Relaxed point defects in Tb5Ag2Sb (I4/mcm)

Each is one defect in a periodic cell, named by the atoms that it adds and removes. Nearby atoms may have rearranged, and its site needn't be the most stable one. Unless it was free, the lattice is the bulk crystal's, which may come from another functional.

One Tb vacancy (Ag16Sb8Tb39), relaxed in r2SCAN+rVV10:
63
Lattice="-8.0557 -8.0557 0 8.0557 -8.0557 0 0 0 12.987" pbc="T T T"
Ag 1.106 -13.091 0
Ag -1.097 -11.032 0
Ag -5.036 -9.162 0
Ag 2.976 -9.153 0
Tb 0 -8.056 0
Ag -2.976 -6.958 0
Ag 5.036 -6.949 0
Ag 1.097 -5.079 0
Tb -4.028 -4.028 0
Tb 4.028 -4.028 0
Ag -1.106 -3.02 0
Tb -1.198 -13.456 1.88
Tb 1.218 -10.837 1.917
Tb -2.781 -9.274 1.917
Tb 5.4 -9.254 1.88
Tb -5.4 -6.857 1.88
Tb 2.781 -6.837 1.917
Tb -1.218 -5.274 1.917
Tb 1.198 -2.655 1.88
Sb 0 -8.056 3.25
Sb -4.028 -4.028 3.227
Sb 4.028 -4.028 3.227
Sb 0 0 3.318
Tb 1.26 -13.329 4.583
Tb -1.266 -10.851 4.563
Tb -5.273 -9.316 4.583
Tb 2.795 -9.321 4.563
Tb -2.795 -6.79 4.563
Tb 5.273 -6.796 4.583
Tb 1.266 -5.26 4.563
Tb -1.26 -2.782 4.583
Ag -1.073 -13.15 6.493
Ag 1.069 -10.998 6.493
Ag -2.943 -9.124 6.493
Ag 5.094 -9.129 6.493
Tb 0 -8.056 6.493
Ag -5.094 -6.982 6.493
Ag 2.943 -6.987 6.493
Ag -1.069 -5.113 6.493
Tb -4.028 -4.028 6.493
Tb 4.028 -4.028 6.493
Ag 1.073 -2.961 6.493
Tb 0 0 6.493
Tb 1.26 -13.329 8.404
Tb -1.266 -10.851 8.424
Tb -5.273 -9.316 8.404
Tb 2.795 -9.321 8.424
Tb -2.795 -6.79 8.424
Tb 5.273 -6.796 8.404
Tb 1.266 -5.26 8.424
Tb -1.26 -2.782 8.404
Sb 0 -8.056 9.737
Sb 0 0 9.669
Sb -4.028 -4.028 9.76
Sb 4.028 -4.028 9.76
Tb -1.198 -13.456 11.107
Tb 1.218 -10.837 11.07
Tb -2.781 -9.274 11.07
Tb 5.4 -9.254 11.107
Tb -5.4 -6.857 11.107
Tb 2.781 -6.837 11.07
Tb -1.218 -5.274 11.07
Tb 1.198 -2.655 11.107

One Ag vacancy (Ag15Sb8Tb40), relaxed in r2SCAN+rVV10:
63
Lattice="-8.0557 -8.0557 0 8.0557 -8.0557 0 0 0 12.987" pbc="T T T"
Ag 1.104 -13.111 0
Ag -1.027 -10.979 0
Ag -5.114 -9.142 0
Tb 7.997 -8.05 0
Tb -0.112 -8.037 0
Ag -2.973 -7.001 0
Ag 5.126 -6.958 0
Ag 1.084 -5.126 0
Tb -4.01 -4.14 0
Tb 4.033 -4.087 0
Ag -1.099 -2.944 0
Tb -1.196 -13.28 1.916
Tb 1.32 -10.764 1.909
Tb -2.806 -9.335 1.918
Tb 5.191 -9.318 1.867
Tb 2.765 -6.892 1.867
Tb -5.307 -6.834 1.918
Tb -1.236 -5.264 1.913
Tb 1.261 -2.766 1.897
Sb 8.032 -8.053 3.238
Sb -0.001 -8.049 3.24
Sb 4.03 -4.051 3.238
Sb -4.021 -4.028 3.24
Tb 5.269 -6.815 4.545
Tb 1.262 -13.314 4.577
Tb -1.231 -10.822 4.577
Tb -5.286 -9.314 4.59
Tb 2.785 -9.299 4.598
Tb -2.78 -6.807 4.573
Tb 1.265 -5.276 4.561
Tb -1.248 -2.763 4.561
Tb -0.002 -16.091 6.493
Ag -1.075 -13.158 6.493
Tb -4.007 -12.085 6.493
Ag 1.076 -11.008 6.493
Ag -2.951 -9.131 6.493
Ag 5.117 -9.12 6.493
Tb -0.001 -8.037 6.493
Ag -5.103 -6.978 6.493
Ag 2.964 -6.966 6.493
Ag -1.064 -5.092 6.493
Tb -4.009 -4.028 6.493
Ag 1.07 -2.958 6.493
Tb 1.262 -13.314 8.41
Tb -1.231 -10.822 8.41
Tb -5.286 -9.314 8.397
Tb 2.785 -9.299 8.389
Tb -2.78 -6.807 8.414
Tb 5.269 -6.815 8.442
Tb 1.265 -5.276 8.426
Tb -1.248 -2.763 8.426
Sb 8.032 -8.053 9.749
Sb -0.001 -8.049 9.747
Sb 4.03 -4.051 9.749
Sb -4.021 -4.028 9.747
Tb -1.196 -13.28 11.071
Tb 1.32 -10.764 11.078
Tb -2.806 -9.335 11.069
Tb 5.191 -9.318 11.12
Tb 2.765 -6.892 11.12
Tb -5.307 -6.834 11.069
Tb -1.236 -5.264 11.074
Tb 1.261 -2.766 11.09
